Relaxed point defects in CuGa2AsTe2 (Cc)

Each is one defect in a periodic cell, named by the atoms that it adds and removes. Nearby atoms may have rearranged, and its site needn't be the most stable one. Unless it was free, the lattice is the bulk crystal's, which may come from another functional.

One Te vacancy (As8Cu8Ga16Te15, charge +2), relaxed in r2SCAN:
47
Lattice="-6.0092 -6.2694 6.7747 -6.0092 6.2694 6.7747 -8.5062 -6.2694 -6.857" pbc="T T T"
Cu -9.571 -7.314 -3.409
Te -7.23 -3.147 -2.672
Te -10.899 -5.306 -2.598
Cu -10.558 -4.831 -0.171
Ga -10.877 -0.918 -0.181
Cu -14.417 -11.496 -0.067
Ga -3.619 -0.853 -0.13
Ga -7.366 -3.259 0.04
As -8.51 -5.271 0.787
Te -12.108 -3.13 0.79
Te -4.79 -3.129 0.8
Te -8.43 -0.992 0.829
Te -1.182 -0.973 0.9
Ga -15.728 -5.439 3.209
Ga -8.439 -5.382 3.233
Ga -12.038 0.845 3.226
Ga -4.835 0.896 3.236
Ga -15.836 -9.266 3.425
Cu -8.332 -1.065 3.388
Ga -12.188 -2.973 3.459
Ga -4.954 -3.045 3.486
Ga -8.557 3.255 3.496
Cu -11.932 -7.317 3.818
As -17.02 -7.283 4.147
Te -16.861 -3.115 4.144
As -13.368 -0.981 4.148
As -6.093 -1.004 4.139
As -9.675 -7.26 4.188
Te -13.276 -5.262 4.154
Te -9.614 -3.135 4.172
Te -9.612 0.978 4.224
Te -5.979 3.141 4.2
Te -6.003 -5.299 4.251
Ga -6.444 -0.819 6.505
Ga -13.213 -0.804 6.57
Cu -13.182 -5.222 6.727
Ga -16.696 -3.74 6.693
Ga -9.794 -3.294 6.844
Cu -9.568 1.038 6.776
Ga -6.15 3.031 6.856
As -18.227 -5.329 7.552
As -10.965 -5.285 7.562
Te -14.351 -3.086 7.572
Te -7.178 -3.142 7.591
Te -10.806 -1.003 7.639
As -7.365 1.074 7.627
Cu -10.719 -1.052 10.194

One Te vacancy (As8Cu8Ga16Te15, charge -2), relaxed in r2SCAN:
47
Lattice="-6.0092 -6.2694 6.7747 -6.0092 6.2694 6.7747 -8.5062 -6.2694 -6.857" pbc="T T T"
Cu -9.632 -7.39 -3.433
Te -7.263 -3.184 -2.689
Te -10.883 -5.285 -2.626
Ga -3.712 -0.9 -0.156
Ga -10.889 -0.814 -0.164
Ga -13.071 -6.602 -0.066
Cu -11.012 -5.244 -0.057
Cu -14.454 -11.482 -0.011
Ga -7.447 -3.346 0.043
Ga -11.657 -9.093 0.257
As -8.71 -5.357 0.738
Te -4.798 -3.25 0.75
Te -12.112 -3.078 0.73
Te -1.248 -0.996 0.85
Te -8.398 -1.024 0.865
Ga -15.776 -5.379 3.097
Ga -8.455 -5.41 3.2
Ga -12.092 0.778 3.153
Ga -4.842 0.787 3.185
Ga -15.875 -9.259 3.311
Ga -12.184 -2.995 3.413
Ga -4.907 -2.932 3.45
Cu -8.161 -1.052 3.492
Cu -11.963 -7.343 3.62
As -16.991 -7.26 4.146
As -9.708 -7.309 4.137
Te -13.287 -5.281 4.14
Te -6.01 -5.245 4.233
Te -16.917 -3.173 4.213
Te -9.587 -3.13 4.177
As -13.409 -1.035 4.167
Te -9.613 0.964 4.206
Te -5.985 3.103 4.194
As -5.94 -0.978 4.421
Ga -13.332 -0.951 6.639
Cu -13.248 -5.175 6.732
Cu -9.384 0.954 6.795
Ga -9.669 -3.317 6.893
Ga -6.272 2.928 6.925
As -18.203 -5.253 7.511
As -10.997 -5.253 7.515
Te -14.652 -3.123 7.491
Te -7.119 -3.004 7.541
As -7.098 0.732 7.523
Te -10.827 -1.033 7.61
Ga -14.548 -3.042 10.149
Cu -10.724 -1.045 10.201

One As vacancy (As7Cu8Ga16Te16, charge -3), loosely relaxed in r2SCAN:
47
Lattice="-6.0092 -6.2694 6.7747 -6.0092 6.2694 6.7747 -8.5062 -6.2694 -6.857" pbc="T T T"
Cu -9.526 -7.327 -3.392
Te -10.826 -5.252 -2.576
Te -7.218 -3.178 -2.579
Ga -14.36 -7.065 -0.178
Ga -3.574 -0.864 -0.155
Cu -10.743 -5.239 0.024
Ga -14.532 -3.319 0.044
Ga -7.413 -3.199 0.07
Ga -11.164 -0.373 0.064
Te -11.965 -7.347 0.781
As -8.495 -5.273 0.793
Te -11.991 -3.124 0.764
Te -4.758 -3.12 0.776
Te -8.473 -0.959 0.868
Te -1.082 -0.997 0.876
Ga -12.153 0.829 2.589
Ga -15.753 -5.396 3.196
Ga -8.43 -5.411 3.246
Ga -4.766 0.865 3.27
Cu -11.972 -7.33 3.361
Ga -12.271 -2.987 3.438
Cu -8.298 -0.999 3.432
Ga -15.774 -9.178 3.501
Ga -4.817 -2.932 3.453
Te -16.839 -3.121 4.14
As -9.713 -7.289 4.172
As -16.973 -7.24 4.24
Te -13.262 -5.291 4.23
Te -5.896 -5.26 4.176
Te -9.596 -3.132 4.175
As -6.071 -0.985 4.216
As -13.307 -0.927 4.158
Te -9.715 1.001 4.171
Te -5.956 3.138 4.195
Ga -13.301 -0.949 6.604
Cu -6.108 -5.176 6.671
Cu -9.498 1.04 6.747
Cu -13.136 -5.204 6.827
Ga -9.703 -3.284 6.845
Ga -17.447 -3.94 7.112
As -10.884 -5.277 7.579
Te -14.52 -3.165 7.569
Te -7.105 -3.072 7.606
Te -10.788 -1.019 7.601
As -7.281 0.991 7.576
Ga -14.559 -3.055 10.216
Cu -10.62 -1.084 10.155

One As vacancy (As7Cu8Ga16Te16, charge +1), loosely relaxed in r2SCAN:
47
Lattice="-6.0092 -6.2694 6.7747 -6.0092 6.2694 6.7747 -8.5062 -6.2694 -6.857" pbc="T T T"
Cu -9.616 -7.321 -3.366
Ga -9.834 -2.977 -3.263
Te -7.227 -3.046 -2.556
Te -10.887 -5.267 -2.535
Ga -14.39 -7.141 -0.19
Ga -10.803 -0.409 -0.24
Ga -3.633 -0.87 -0.145
Cu -10.797 -5.264 0.01
Ga -14.52 -3.267 0.012
Ga -7.42 -3.276 0.141
Te -11.961 -7.581 0.734
Te -11.946 -2.912 0.696
As -8.593 -5.284 0.818
Te -4.796 -3.143 0.796
Te -8.4 -0.914 0.83
Te -1.182 -1.047 0.923
Ga -15.665 -5.373 3.09
Ga -4.809 0.859 3.246
Cu -11.929 -7.295 3.269
Ga -8.45 -5.418 3.26
Ga -12.13 -2.968 3.359
Cu -8.293 -1.045 3.379
Ga -4.901 -2.968 3.478
Ga -12.102 0.875 3.723
As -16.976 -7.17 4.106
Te -13.208 -5.254 4.12
Te -16.849 -3.176 4.115
As -9.743 -7.274 4.179
Te -5.96 -5.273 4.217
Te -9.581 -3.123 4.182
As -13.412 -1.076 4.21
As -6.088 -0.992 4.215
Te -9.561 0.997 4.213
Te -5.952 3.143 4.18
Cu -6.452 -5.194 6.648
Cu -13.1 -5.194 6.692
Ga -17.062 -3.914 6.742
Ga -13.313 -0.886 6.685
Cu -9.494 1.043 6.793
Ga -9.761 -3.28 6.865
Te -14.463 -3.2 7.525
As -7.236 1.002 7.51
As -10.919 -5.28 7.568
Te -10.809 -0.989 7.615
Te -7.192 -3.058 7.664
Ga -14.533 -2.955 10.19
Cu -10.672 -1.051 10.168

One As vacancy (As7Cu8Ga16Te16, charge -1), loosely relaxed in r2SCAN:
47
Lattice="-6.0092 -6.2694 6.7747 -6.0092 6.2694 6.7747 -8.5062 -6.2694 -6.857" pbc="T T T"
Cu -9.511 -7.369 -3.373
Te -7.154 -3.218 -2.684
Te -10.803 -5.256 -2.625
Ga -3.575 -0.843 -0.159
Cu -10.676 -5.24 -0.071
Ga -14.591 -3.321 0.034
Ga -7.365 -3.234 0.032
Ga -11.262 -0.567 0.234
Ga -11.506 -9.929 0.4
Te -12.027 -3.231 0.746
Te -12.018 -7.209 0.79
As -8.469 -5.275 0.764
Te -4.751 -3.101 0.784
Te -8.482 -0.982 0.797
Te -1.088 -0.997 0.897
Ga -11.917 0.723 2.689
Ga -15.773 -5.368 3.246
Ga -8.431 -5.409 3.231
Ga -4.763 0.861 3.26
Cu -11.972 -7.316 3.362
Ga -12.219 -3.056 3.407
Cu -8.286 -1.022 3.353
Ga -15.767 -9.153 3.547
Ga -4.842 -2.939 3.485
As -13.259 -0.965 4.063
As -9.72 -7.273 4.162
Te -13.279 -5.3 4.235
Te -5.919 -5.261 4.196
Te -9.579 -3.128 4.158
As -6.085 -0.977 4.207
Te -9.637 0.993 4.15
Te -5.962 3.13 4.189
As -17.028 -7.188 4.314
Te -16.868 -3.122 4.258
Ga -13.259 -0.913 6.574
Cu -6.081 -5.172 6.702
Ga -5.93 -0.785 6.675
Cu -9.563 1.035 6.748
Cu -13.157 -5.202 6.816
Ga -9.691 -3.302 6.839
Te -14.531 -3.15 7.524
As -10.905 -5.273 7.571
Te -7.103 -3.064 7.648
Te -10.776 -1.034 7.614
As -7.351 0.999 7.593
Ga -14.539 -2.995 10.168
Cu -10.646 -1.074 10.179

One As vacancy (As7Cu8Ga16Te16, charge -2, atomic moments summing to 0.7 μB), relaxed in r2SCAN:
47
Lattice="-6.0092 -6.2694 6.7747 -6.0092 6.2694 6.7747 -8.5062 -6.2694 -6.857" pbc="T T T"
Cu -9.518 -7.35 -3.386
Te -10.811 -5.255 -2.604
Te -7.183 -3.189 -2.629
Ga -14.406 -7.059 -0.181
Ga -3.572 -0.849 -0.161
Cu -10.72 -5.241 -0.03
Ga -14.557 -3.319 0.042
Ga -7.397 -3.21 0.05
Ga -11.268 -0.439 0.155
Te -12.003 -3.172 0.748
Te -11.997 -7.288 0.779
As -8.493 -5.272 0.77
Te -4.756 -3.1 0.78
Te -8.498 -0.966 0.829
Te -1.079 -0.993 0.883
Ga -11.971 0.783 2.731
Ga -15.754 -5.385 3.224
Ga -8.436 -5.408 3.225
Ga -4.761 0.864 3.26
Cu -11.967 -7.32 3.355
Ga -12.239 -3.022 3.415
Cu -8.282 -1.013 3.383
Ga -15.771 -9.17 3.51
Ga -4.817 -2.933 3.469
As -13.283 -0.952 4.115
As -9.714 -7.28 4.163
Te -13.261 -5.294 4.232
Te -5.909 -5.26 4.163
Te -16.842 -3.126 4.203
Te -9.585 -3.127 4.161
As -6.071 -0.982 4.208
Te -9.635 0.996 4.199
Te -5.951 3.137 4.193
As -16.99 -7.22 4.268
Ga -13.292 -0.937 6.592
Cu -6.099 -5.177 6.66
Cu -13.152 -5.207 6.822
Ga -9.698 -3.293 6.837
Cu -9.531 1.042 6.78
Ga -17.549 -3.834 7.151
Te -14.55 -3.173 7.542
As -10.898 -5.274 7.571
Te -7.101 -3.077 7.617
Te -10.788 -1.031 7.607
As -7.311 0.997 7.593
Ga -14.541 -3.021 10.188
Cu -10.624 -1.079 10.167

One Cu vacancy (As8Cu7Ga16Te16, charge -1), loosely relaxed in r2SCAN:
47
Lattice="-6.0092 -6.2694 6.7747 -6.0092 6.2694 6.7747 -8.5062 -6.2694 -6.857" pbc="T T T"
Cu -9.574 -7.304 -3.478
Te -10.867 -5.264 -2.588
Te -7.231 -3.135 -2.628
Ga -10.882 -0.828 -0.17
Ga -3.568 -0.857 -0.121
Cu -10.769 -5.228 -0.024
Ga -7.365 -3.28 0.053
Te -12.049 -7.281 0.803
As -8.541 -5.278 0.776
Te -12.05 -3.138 0.755
Te -4.777 -3.13 0.798
Te -8.426 -1.001 0.835
Te -1.112 -0.93 0.815
Ga -15.709 -5.404 3.194
Ga -8.389 -5.416 3.23
Ga -12.049 0.862 3.156
Ga -4.817 0.851 3.263
Ga -15.837 -9.24 3.38
Cu -11.949 -7.321 3.373
Ga -12.188 -2.985 3.435
Cu -8.331 -1.05 3.406
Ga -4.949 -3.026 3.482
As -17.005 -7.255 4.142
Te -16.856 -3.119 4.119
As -13.362 -0.983 4.142
As -9.728 -7.251 4.186
Te -13.25 -5.274 4.202
Te -9.609 -3.142 4.187
As -6.106 -1.01 4.208
Te -9.619 1.004 4.227
Te -5.977 3.132 4.206
Te -6.019 -5.243 4.333
Ga -13.243 -0.858 6.596
Ga -6.017 -0.904 6.671
Cu -13.141 -5.227 6.772
Ga -17.012 -3.324 6.819
Cu -9.52 1.041 6.798
Ga -9.715 -3.278 6.889
Ga -6.159 3.007 6.908
As -18.266 -5.279 7.49
Te -14.422 -3.132 7.549
As -10.918 -5.278 7.581
Te -7.142 -3.204 7.591
Te -10.805 -1 7.648
As -7.298 0.977 7.599
Ga -14.565 -2.978 10.238
Cu -10.743 -0.998 10.225

One Ga vacancy (As8Cu8Ga15Te16, charge -3), relaxed in r2SCAN:
47
Lattice="-6.0092 -6.2694 6.7747 -6.0092 6.2694 6.7747 -8.5062 -6.2694 -6.857" pbc="T T T"
Cu -9.598 -7.304 -3.519
Te -10.897 -5.288 -2.585
Te -7.247 -3.138 -2.615
Ga -10.897 -0.969 -0.128
Ga -3.474 -0.83 -0.094
Cu -14.469 -11.61 0.024
Ga -11.058 -9.555 0.034
Cu -10.79 -5.177 0.011
Ga -7.362 -3.283 0.092
Te -12.164 -3.126 0.71
Te -12.102 -7.264 0.799
As -8.547 -5.298 0.777
Te -4.782 -3.133 0.804
Te -8.408 -0.975 0.831
Ga -15.752 -5.456 3.034
Ga -8.44 -5.444 3.243
Ga -12.066 0.842 3.211
Ga -4.884 0.95 3.239
Ga -12.174 -2.996 3.321
Ga -15.872 -9.267 3.412
Cu -11.956 -7.304 3.378
Cu -8.33 -1.035 3.413
Ga -4.964 -2.977 3.506
Te -16.879 -3.15 4.13
As -13.382 -1.023 4.133
As -17.01 -7.26 4.165
As -9.729 -7.3 4.2
Te -13.281 -5.248 4.176
Te -9.602 -3.149 4.184
As -6.109 -0.962 4.234
Te -9.618 1.031 4.246
Te -5.985 -5.302 4.268
Te -5.981 3.101 4.322
Ga -13.233 -0.873 6.588
Cu -13.135 -5.204 6.739
Ga -6.147 -0.707 6.727
Ga -9.736 -3.302 6.882
Cu -9.38 1.048 6.866
As -18.205 -5.314 7.528
Te -14.453 -3.132 7.528
As -7.14 1.338 7.544
As -10.921 -5.304 7.553
Te -7.153 -3.159 7.591
Te -10.773 -0.983 7.606
Te -7.107 5.017 7.561
Ga -14.452 -2.98 10.237
Cu -10.734 -1.128 10.189

One interstitial Te atom (As8Cu8Ga16Te17, charge -2), loosely relaxed in r2SCAN:
49
Lattice="-6.0092 -6.2694 6.7747 -6.0092 6.2694 6.7747 -8.5062 -6.2694 -6.857" pbc="T T T"
Te -9.385 -7.18 -5.765
Cu -9.516 -7.293 -3.233
Te -10.866 -5.203 -2.627
Te -7.259 -3.203 -2.527
Ga -10.938 -0.827 -0.252
Te -12.489 -7.164 -0.055
Cu -14.358 -11.362 -0.042
Cu -10.792 -5.185 -0.041
Ga -7.472 -3.456 0.162
Ga -3.345 -0.747 0.354
Te -8.472 -1.04 0.647
Te -12.015 -3.1 0.732
As -8.633 -5.477 0.917
Te -4.857 -3.029 0.899
Te -10.554 -7.967 2.025
Ga -15.759 -5.37 3.123
Cu -8.527 -1.075 3.184
Ga -12.027 0.866 3.159
Ga -4.897 0.92 3.329
Ga -15.818 -9.208 3.368
Ga -8.514 -5.543 3.417
Ga -12.221 -2.977 3.446
Ga -4.95 -2.939 3.56
Te -13.169 -5.439 3.688
As -6.33 -0.971 4.017
As -17.021 -7.229 4.084
Te -9.655 -3.169 4.185
Te -16.813 -3.137 4.156
As -13.298 -0.948 4.235
Te -9.627 0.993 4.211
Te -6.01 3.183 4.207
Te -6 -5.229 4.278
Cu -11.668 -7.401 4.37
As -9.352 -7.38 4.807
Cu -12.79 -5.729 6.211
Ga -6.443 -0.657 6.449
Ga -13.246 -1.021 6.684
Cu -9.706 1.194 6.748
Ga -16.609 -3.387 6.853
Ga -9.803 -3.255 6.904
Ga -6.106 3.048 6.869
Te -13.916 -3.57 7.18
As -18.134 -5.189 7.485
Te -7.221 -3.039 7.544
As -7.505 1.184 7.56
As -10.909 -5.296 7.653
Te -10.797 -0.93 7.651
Ga -14.631 -3.003 10.019
Cu -10.741 -1.011 10.203

One interstitial Te atom (As8Cu8Ga16Te17, charge -1, atomic moments summing to 0.6 μB), loosely relaxed in r2SCAN:
49
Lattice="-6.0092 -6.2694 6.7747 -6.0092 6.2694 6.7747 -8.5062 -6.2694 -6.857" pbc="T T T"
Cu -9.52 -7.302 -3.275
Te -10.844 -5.19 -2.675
Te -7.27 -3.189 -2.511
Te -12.456 -7.187 -0.2
Ga -10.915 -0.856 -0.221
Cu -14.352 -11.4 -0.053
Cu -10.779 -5.176 -0.097
Ga -7.463 -3.435 0.163
Ga -3.343 -0.829 0.266
Te -12.008 -3.127 0.742
Te -8.455 -1.038 0.711
As -8.624 -5.451 0.886
Te -4.846 -3.056 0.893
Te -15.408 -0.951 0.967
Te -10.753 -7.894 1.959
Ga -15.78 -5.361 3.149
Ga -12.055 0.869 3.184
Cu -8.472 -1.031 3.251
Ga -4.868 0.923 3.287
Ga -15.807 -9.185 3.371
Ga -8.489 -5.474 3.368
Ga -12.197 -2.962 3.442
Ga -4.942 -2.949 3.561
Te -13.217 -5.371 3.806
As -17.02 -7.232 4.109
As -6.264 -0.951 4.074
Te -16.815 -3.128 4.176
Te -9.631 -3.136 4.185
As -13.312 -0.961 4.234
Te -9.643 1.017 4.213
Te -6.009 3.161 4.197
Te -5.992 -5.245 4.267
Cu -11.739 -7.372 4.362
As -9.403 -7.33 4.669
Cu -12.829 -5.691 6.298
Ga -6.461 -0.704 6.535
Ga -13.226 -0.988 6.684
Cu -9.687 1.172 6.749
Ga -16.606 -3.446 6.88
Ga -9.786 -3.272 6.889
Ga -6.083 3.013 6.858
Te -13.931 -3.517 7.327
As -18.14 -5.23 7.506
As -10.87 -5.33 7.605
Te -7.205 -3.08 7.555
As -7.497 1.175 7.585
Te -10.777 -0.948 7.651
Ga -14.653 -2.996 10.018
Cu -10.734 -1.033 10.207

One interstitial As atom (As9Cu8Ga16Te16, charge +1), loosely relaxed in r2SCAN:
49
Lattice="-6.0092 -6.2694 6.7747 -6.0092 6.2694 6.7747 -8.5062 -6.2694 -6.857" pbc="T T T"
Cu -9.525 -7.337 -3.38
Te -7.194 -3.124 -2.682
Te -10.828 -5.304 -2.552
Ga -10.863 -0.785 -0.22
Cu -14.354 -11.484 -0.058
Ga -3.481 -0.918 -0.058
Cu -10.704 -5.281 0.029
Ga -14.567 -3.286 0.018
Ga -7.335 -3.246 -0.002
Te -11.958 -3.059 0.741
As -8.418 -5.299 0.754
Te -4.793 -3.122 0.82
Te -8.462 -1.042 0.823
Te -1.046 -1.007 0.923
Te -12.878 -6.437 1.037
As -10.576 -7.445 1.222
Ga -15.709 -5.371 3.199
Ga -8.414 -5.43 3.235
Ga -12.039 0.849 3.18
Cu -11.859 -7.28 3.348
Ga -4.774 0.841 3.299
Ga -15.816 -9.252 3.446
Ga -12.14 -3.001 3.439
Cu -8.391 -1.075 3.367
Ga -4.936 -3.03 3.507
As -16.986 -7.242 4.121
As -6.155 -1.025 4.1
Te -9.582 -3.176 4.196
Te -16.857 -3.104 4.185
As -13.308 -1.004 4.157
Te -9.609 0.996 4.201
Te -5.918 3.118 4.209
As -9.639 -7.309 4.259
Te -13.234 -5.258 4.309
Te -5.975 -5.309 4.252
Ga -6.443 -0.909 6.489
Ga -13.15 -0.94 6.596
Cu -9.624 1.09 6.741
Cu -12.985 -5.436 6.83
Ga -16.775 -3.318 6.856
Ga -9.767 -3.338 6.875
As -18.151 -5.205 7.519
As -10.814 -5.368 7.631
Te -14.119 -3.298 7.551
Te -7.205 -3.198 7.606
Te -10.74 -1.017 7.629
As -7.436 1.097 7.586
Ga -14.485 -3.03 10.202
Cu -10.688 -1.065 10.18

One interstitial As atom (As9Cu8Ga16Te16, charge +3), loosely relaxed in r2SCAN:
49
Lattice="-6.0092 -6.2694 6.7747 -6.0092 6.2694 6.7747 -8.5062 -6.2694 -6.857" pbc="T T T"
Cu -9.6 -7.281 -3.449
Te -7.231 -3.177 -2.615
Te -10.856 -5.253 -2.542
Ga -10.847 -0.819 -0.212
Ga -3.662 -0.837 -0.061
Cu -14.392 -11.471 -0.016
Cu -10.789 -5.239 0.032
Ga -7.37 -3.2 0.064
Te -12.169 -7.402 0.686
Te -12.111 -3.042 0.741
As -8.453 -5.259 0.818
Te -4.805 -3.129 0.805
Te -8.433 -0.953 0.828
Te -1.178 -0.965 0.857
As -10.97 -5.54 2.421
Ga -15.784 -5.414 3.143
Ga -12.011 0.848 3.202
Ga -8.227 -5.352 3.287
Ga -4.816 0.884 3.306
Ga -15.825 -9.241 3.415
Cu -11.917 -7.465 3.363
Cu -8.324 -1.029 3.382
Ga -4.904 -2.966 3.483
Ga -12.204 -2.887 3.461
As -17.01 -7.27 4.128
Te -16.827 -3.109 4.117
As -13.41 -0.923 4.143
As -9.584 -7.261 4.203
Te -13.292 -5.264 4.217
Te -9.578 -3.096 4.208
As -6.113 -0.995 4.186
Te -9.61 0.999 4.239
Te -5.976 3.172 4.189
Te -5.862 -5.262 4.303
Ga -13.231 -0.866 6.577
Ga -6.217 -0.852 6.613
Cu -13.111 -5.231 6.769
Ga -16.904 -3.402 6.766
Cu -9.56 1.075 6.783
Ga -6.196 3.021 6.84
Ga -9.771 -3.269 6.894
As -18.193 -5.284 7.546
Te -14.378 -3.132 7.503
As -10.933 -5.25 7.632
Te -7.193 -3.149 7.608
Te -10.809 -0.968 7.614
As -7.359 1.044 7.582
Ga -14.538 -3.059 10.163
Cu -10.7 -1.055 10.151

One interstitial As atom (As9Cu8Ga16Te16, charge -1), loosely relaxed in r2SCAN:
49
Lattice="-6.0092 -6.2694 6.7747 -6.0092 6.2694 6.7747 -8.5062 -6.2694 -6.857" pbc="T T T"
Cu -9.515 -7.416 -3.453
Ga -9.716 -2.982 -3.274
Te -10.719 -5.342 -2.655
Te -7.145 -3.111 -2.558
Te -12.66 -3.436 -0.41
Ga -14.415 -7.026 -0.159
Ga -3.665 -0.812 -0.117
Cu -14.339 -11.533 -0.038
Cu -10.584 -5.247 -0.037
Ga -7.279 -3.227 0.131
Ga -10.657 -0.951 0.072
Te -11.967 -7.226 0.829
As -8.377 -5.302 0.799
Te -4.719 -3.132 0.838
Te -1.237 -0.963 0.865
Te -8.099 -0.826 0.853
As -10.854 -3.076 1.341
Ga -12.09 0.851 3.235
Ga -15.711 -5.477 3.266
Ga -8.383 -5.383 3.275
Ga -4.751 0.923 3.273
Cu -11.959 -7.268 3.387
Ga -12.023 -2.916 3.429
Cu -8.217 -1.014 3.414
Ga -4.909 -2.965 3.525
Te -13.205 -5.174 4.137
Te -6.202 3.134 4.061
As -9.751 -7.206 4.198
Te -16.863 -3.161 4.155
As -13.331 -1.031 4.176
Te -9.644 0.967 4.223
As -16.947 -7.318 4.322
Te -5.927 -5.284 4.266
Te -9.418 -3.102 4.341
As -6.02 -0.928 4.253
Ga -13.159 -0.9 6.62
Cu -13 -5.024 6.681
Ga -17.063 -3.316 6.825
Cu -9.66 0.962 6.773
Ga -6.62 2.924 6.862
Ga -9.502 -3.275 6.968
Te -14.495 -3.118 7.504
As -18.146 -5.367 7.563
As -10.85 -5.171 7.602
Te -6.96 -3.116 7.688
Te -10.781 -1.1 7.703
As -7.485 0.848 7.674
Ga -14.74 -2.978 10.152
Cu -10.66 -1.098 10.278

One interstitial As atom (As9Cu8Ga16Te16, charge -3), loosely relaxed in r2SCAN:
49
Lattice="-6.0092 -6.2694 6.7747 -6.0092 6.2694 6.7747 -8.5062 -6.2694 -6.857" pbc="T T T"
Te -9.37 -7.118 -5.772
Cu -9.504 -7.245 -3.233
Te -10.849 -5.136 -2.647
Te -7.246 -3.145 -2.579
Ga -10.872 -0.721 -0.246
Cu -14.348 -11.295 -0.058
Cu -10.905 -5.117 -0.087
Te -12.463 -7.168 0.112
Ga -7.619 -3.764 0.252
Ga -3.342 -0.763 0.389
Te -8.44 -1.076 0.611
Te -12.007 -2.999 0.729
Te -4.852 -2.944 0.926
As -9.051 -6.006 1.137
As -10.445 -7.931 2.025
Ga -15.741 -5.285 3.112
Cu -8.493 -0.981 3.149
Ga -12.05 0.944 3.156
Ga -4.88 0.991 3.294
Ga -15.773 -9.129 3.353
Ga -8.552 -5.535 3.533
Ga -12.223 -2.923 3.454
Ga -4.92 -2.867 3.551
Te -13.138 -5.403 3.665
As -6.3 -0.895 4.025
Cu -11.602 -7.402 4.143
As -16.995 -7.155 4.08
Te -16.806 -3.073 4.211
Te -9.641 -3.089 4.166
Te -9.623 1.081 4.172
Te -5.998 3.247 4.177
Te -6.004 -5.166 4.257
As -13.292 -0.888 4.263
As -9.368 -7.398 4.845
Cu -12.753 -5.776 6.175
Ga -6.385 -0.587 6.452
Ga -13.29 -1.056 6.727
Cu -9.689 1.298 6.725
Ga -6.088 3.121 6.845
Ga -9.814 -3.187 6.883
Ga -16.596 -3.257 6.955
Te -13.908 -3.617 7.153
As -18.124 -5.106 7.484
Te -7.237 -2.98 7.525
As -7.487 1.254 7.54
As -10.882 -5.256 7.617
Te -10.803 -0.843 7.627
Ga -14.632 -2.909 9.928
Cu -10.714 -0.943 10.185

One interstitial As atom (As9Cu8Ga16Te16, charge +2, atomic moments summing to 0.6 μB), loosely relaxed in r2SCAN:
49
Lattice="-6.0092 -6.2694 6.7747 -6.0092 6.2694 6.7747 -8.5062 -6.2694 -6.857" pbc="T T T"
Cu -9.57 -7.313 -3.41
Te -10.849 -5.253 -2.617
Te -7.219 -3.143 -2.644
Ga -10.865 -0.806 -0.225
Cu -10.743 -5.197 -0.087
Cu -14.388 -11.456 -0.017
Ga -7.342 -3.176 0.033
Ga -3.611 -0.867 -0.017
Te -12.168 -7.359 0.67
Te -12.108 -3.037 0.686
As -8.414 -5.244 0.764
Te -4.795 -3.134 0.834
Te -8.457 -0.964 0.84
Te -1.145 -0.953 0.903
As -10.843 -5.594 2.254
Ga -15.759 -5.385 3.175
Ga -12.03 0.843 3.207
Ga -8.303 -5.424 3.285
Ga -4.831 0.881 3.282
Ga -15.814 -9.217 3.407
Cu -11.929 -7.361 3.407
Ga -12.201 -2.981 3.418
Cu -8.349 -1.05 3.394
Ga -4.936 -2.974 3.504
Ga -8.548 3.223 3.459
As -17.009 -7.249 4.118
Te -16.86 -3.102 4.141
As -13.369 -0.98 4.138
Te -9.591 -3.128 4.201
As -6.131 -0.985 4.182
Te -5.986 3.156 4.194
As -9.632 -7.309 4.295
Te -13.33 -5.261 4.253
Te -5.914 -5.274 4.297
Te -9.625 0.982 4.25
Ga -13.2 -0.879 6.565
Ga -6.221 -0.81 6.607
Cu -13.148 -5.223 6.803
Ga -16.902 -3.369 6.795
Cu -9.564 1.062 6.797
Ga -6.183 3.039 6.844
Ga -9.778 -3.285 6.887
As -18.188 -5.263 7.547
As -10.94 -5.274 7.613
Te -14.384 -3.115 7.558
Te -7.187 -3.123 7.594
Te -10.8 -0.989 7.636
As -7.36 1.073 7.603
Cu -10.711 -1.057 10.181

One interstitial As atom (As9Cu8Ga16Te16, charge -2, atomic moments summing to 0.6 μB), loosely relaxed in r2SCAN:
49
Lattice="-6.0092 -6.2694 6.7747 -6.0092 6.2694 6.7747 -8.5062 -6.2694 -6.857" pbc="T T T"
Te -9.359 -7.138 -5.809
Cu -9.513 -7.257 -3.267
Te -10.841 -5.128 -2.698
Te -7.261 -3.146 -2.569
Cu -10.899 -5.084 -0.15
Ga -10.847 -0.748 -0.219
Cu -14.33 -11.309 -0.076
Te -12.426 -7.176 -0.006
Ga -14.575 -3.181 -0.009
Ga -7.592 -3.742 0.249
Ga -3.31 -0.815 0.312
Te -12.004 -3.014 0.739
Te -8.423 -1.083 0.68
Te -4.836 -2.953 0.911
As -9.035 -5.942 1.075
As -10.596 -7.847 1.903
Ga -15.759 -5.292 3.143
Cu -8.441 -0.957 3.226
Ga -12.071 0.934 3.172
Ga -4.871 0.988 3.27
Ga -15.774 -9.116 3.35
Ga -12.2 -2.906 3.445
Ga -8.531 -5.481 3.462
Ga -4.913 -2.873 3.545
Te -13.177 -5.345 3.773
Cu -11.691 -7.389 4.063
As -16.999 -7.167 4.104
As -6.24 -0.886 4.1
Te -6.001 -5.174 4.24
Te -16.8 -3.081 4.218
Te -9.624 -3.074 4.174
Te -9.643 1.084 4.188
Te -6.011 3.228 4.184
As -13.31 -0.904 4.261
As -9.446 -7.331 4.726
Cu -12.786 -5.761 6.258
Ga -6.413 -0.621 6.553
Ga -13.272 -1.03 6.727
Cu -9.682 1.279 6.734
Ga -9.809 -3.204 6.878
Ga -16.546 -3.335 6.968
Te -13.885 -3.58 7.314
As -18.117 -5.135 7.496
Te -7.228 -3.01 7.534
As -10.848 -5.294 7.584
Te -10.788 -0.859 7.634
As -7.49 1.254 7.577
Ga -14.685 -2.906 9.964
Cu -10.718 -0.966 10.197
